Relaxed crystal structures

Y3ReB7 (Cmcm), relaxed in r2SCAN+rVV10:
{"group": "Cmcm", "cell": {"a": 3.534, "b": 15.778, "c": 9.339}, "sites": [["Y", "4c", 0, 0.2417, 0.25], ["Y", "8f", 0, 0.1049, 0.5599], ["Re", "4c", 0, 0.0531, 0.25], ["B", "4c", 0, 0.4574, 0.25], ["B", "8f", 0, 0.2729, 0.5343], ["B", "8f", 0, 0.3685, 0.6509], ["B", "8f", 0, 0.4794, 0.596]]}

YB2C (P42/mbc), relaxed in r2SCAN+rVV10:
{"group": "P4_2/mbc", "cell": {"a": 6.784, "c": 7.457}, "sites": [["Y", "8g", 0.3092, 0.8092, 0.25], ["B", "8h", 0.0975, 0.5947, 0], ["B", "8h", 0.1515, 0.0344, 0], ["C", "8h", 0.4593, 0.3227, 0]]}

Y2B3C2 (Cmmm), relaxed in r2SCAN+rVV10:
{"group": "Cmmm", "cell": {"a": 3.386, "b": 13.687, "c": 3.634}, "sites": [["Y", "4j", 0, 0.1358, 0.5], ["B", "4i", 0, 0.2828, 0], ["B", "2b", 0.5, 0, 0], ["C", "4i", 0, 0.3952, 0]]}

YBF (R-3m), relaxed in r2SCAN+rVV10:
{"group": "R-3m", "cell": {"a": 3.43, "c": 22.874}, "sites": [["Y", "6c", 0, 0, 0.0797], ["B", "6c", 0, 0, 0.3394], ["F", "6c", 0, 0, 0.2009]]}

YBF (Cmcm), relaxed in r2SCAN+rVV10:
{"group": "Cmcm", "cell": {"a": 3.757, "b": 12.631, "c": 3.31}, "sites": [["Y", "4c", 0, 0.1251, 0.25], ["B", "4c", 0, 0.4795, 0.25], ["F", "4c", 0, 0.7455, 0.25]]}

YBH (Cmcm), relaxed in r2SCAN+rVV10:
{"group": "Cmcm", "cell": {"a": 3.656, "b": 12.218, "c": 3.264}, "sites": [["Y", "4c", 0, 0.135, 0.25], ["B", "4c", 0, 0.4776, 0.25], ["H", "4c", 0, 0.7457, 0.25]]}

YBCl (Cmcm), relaxed in r2SCAN+rVV10:
{"group": "Cmcm", "cell": {"a": 3.663, "b": 19.655, "c": 3.282}, "sites": [["Y", "4c", 0, 0.084, 0.25], ["B", "4c", 0, 0.4876, 0.25], ["Cl", "4c", 0, 0.6804, 0.25]]}

Y3B4F2 (Immm), relaxed in r2SCAN:
{"group": "Immm", "cell": {"a": 3.751, "b": 19.178, "c": 3.265}, "sites": [["Y", "2a", 0, 0, 0], ["Y", "4h", 0, 0.1672, 0.5], ["B", "4g", 0, 0.4326, 0], ["B", "4h", 0, 0.4027, 0.5], ["F", "4g", 0, 0.2529, 0]]}

Y6B7F6 (Amm2), no spin, relaxed in r2SCAN+rVV10:
{"group": "Amm2", "cell": {"a": 10.93, "b": 3.739, "c": 12.355}, "sites": [["Y", "2a", 0, 0, 0.128], ["Y", "4c", 0.3255, 0, 0.1294], ["Y", "2b", 0.5, 0, 0.874], ["Y", "4c", 0.1596, 0, 0.8765], ["B", "2a", 0, 0, 0.4796], ["B", "4c", 0.1442, 0, 0.5238], ["B", "4c", 0.2863, 0, 0.4866], ["B", "4c", 0.4285, 0, 0.5079], ["F", "2a", 0, 0, 0.7528], ["F", "4c", 0.3316, 0, 0.7585], ["F", "2b", 0.5, 0, 0.2437], ["F", "4c", 0.1646, 0, 0.2503]]}

Y6B7F6 (Amm2), relaxed in r2SCAN+rVV10:
{"group": "Amm2", "cell": {"a": 10.93, "b": 3.739, "c": 12.355}, "sites": [["Y", "2a", 0, 0, 0.128], ["Y", "4c", 0.3255, 0, 0.1294], ["Y", "2b", 0.5, 0, 0.874], ["Y", "4c", 0.1596, 0, 0.8765], ["B", "2a", 0, 0, 0.4796], ["B", "4c", 0.1442, 0, 0.5238], ["B", "4c", 0.2863, 0, 0.4866], ["B", "4c", 0.4285, 0, 0.5079], ["F", "2a", 0, 0, 0.7528], ["F", "4c", 0.3316, 0, 0.7585], ["F", "2b", 0.5, 0, 0.2437], ["F", "4c", 0.1646, 0, 0.2503]]}

Y4B5F4 (Amm2), relaxed in r2SCAN:
{"group": "Amm2", "cell": {"a": 7.655, "b": 3.726, "c": 12.267}, "sites": [["Y", "2a", 0, 0, 0.1261], ["Y", "2b", 0.5, 0, 0.128], ["Y", "4c", 0.2421, 0, 0.8721], ["B", "2a", 0, 0, 0.4761], ["B", "4c", 0.1989, 0, 0.5182], ["B", "4c", 0.3989, 0, 0.4924], ["F", "2a", 0, 0, 0.7539], ["F", "2b", 0.5, 0, 0.7593], ["F", "4c", 0.2505, 0, 0.2419]]}

Y8B9F8 (Amm2), relaxed in r2SCAN+rVV10:
{"group": "Amm2", "cell": {"a": 14.237, "b": 3.75, "c": 12.417}, "sites": [["Y", "2a", 0, 0, 0.126], ["Y", "4c", 0.2411, 0, 0.1272], ["Y", "2b", 0.5, 0, 0.1293], ["Y", "4c", 0.1196, 0, 0.8758], ["Y", "4c", 0.3675, 0, 0.8743], ["B", "2a", 0, 0, 0.4792], ["B", "4c", 0.1133, 0, 0.5228], ["B", "4c", 0.2252, 0, 0.481], ["B", "4c", 0.3351, 0, 0.516], ["B", "4c", 0.4449, 0, 0.4961], ["F", "2a", 0, 0, 0.7502], ["F", "4c", 0.2456, 0, 0.7529], ["F", "2b", 0.5, 0, 0.7595], ["F", "4c", 0.1218, 0, 0.2516], ["F", "4c", 0.3721, 0, 0.2455]]}

Y6B7F6 (C2/m), relaxed in r2SCAN+rVV10:
{"group": "C2/m", "cell": {"a": 14.36, "b": 3.732, "c": 10.92, "beta": 120.48}, "sites": [["Y", "4i", 0.1248, 0, 0.1728], ["Y", "4i", 0.1258, 0, 0.5033], ["Y", "4i", 0.1297, 0, 0.8281], ["B", "2b", 0, 0.5, 0], ["B", "4i", 0.9851, 0.5, 0.1323], ["B", "4i", 0.0175, 0.5, 0.2957], ["B", "4i", 0.9769, 0.5, 0.4126], ["F", "4i", 0.249, 0.5, 0.2522], ["F", "4i", 0.2544, 0.5, 0.585], ["F", "4i", 0.2587, 0.5, 0.9207]]}

Y6B7F6 (C2/m), relaxed in r2SCAN+rVV10:
{"group": "C2/m", "cell": {"a": 6.439, "b": 10.222, "c": 7.677, "beta": 105.32}, "sites": [["Y", "8j", 0.0847, 0.1681, 0.2413], ["Y", "4i", 0.5849, 0, 0.2584], ["B", "2a", 0, 0, 0], ["B", "4i", 0.24, 0, -0.0043], ["B", "8j", 0.3589, 0.1668, 0.0192], ["F", "8j", 0.8145, 0.1687, 0.4013], ["F", "4i", 0.306, 0, 0.4067]]}
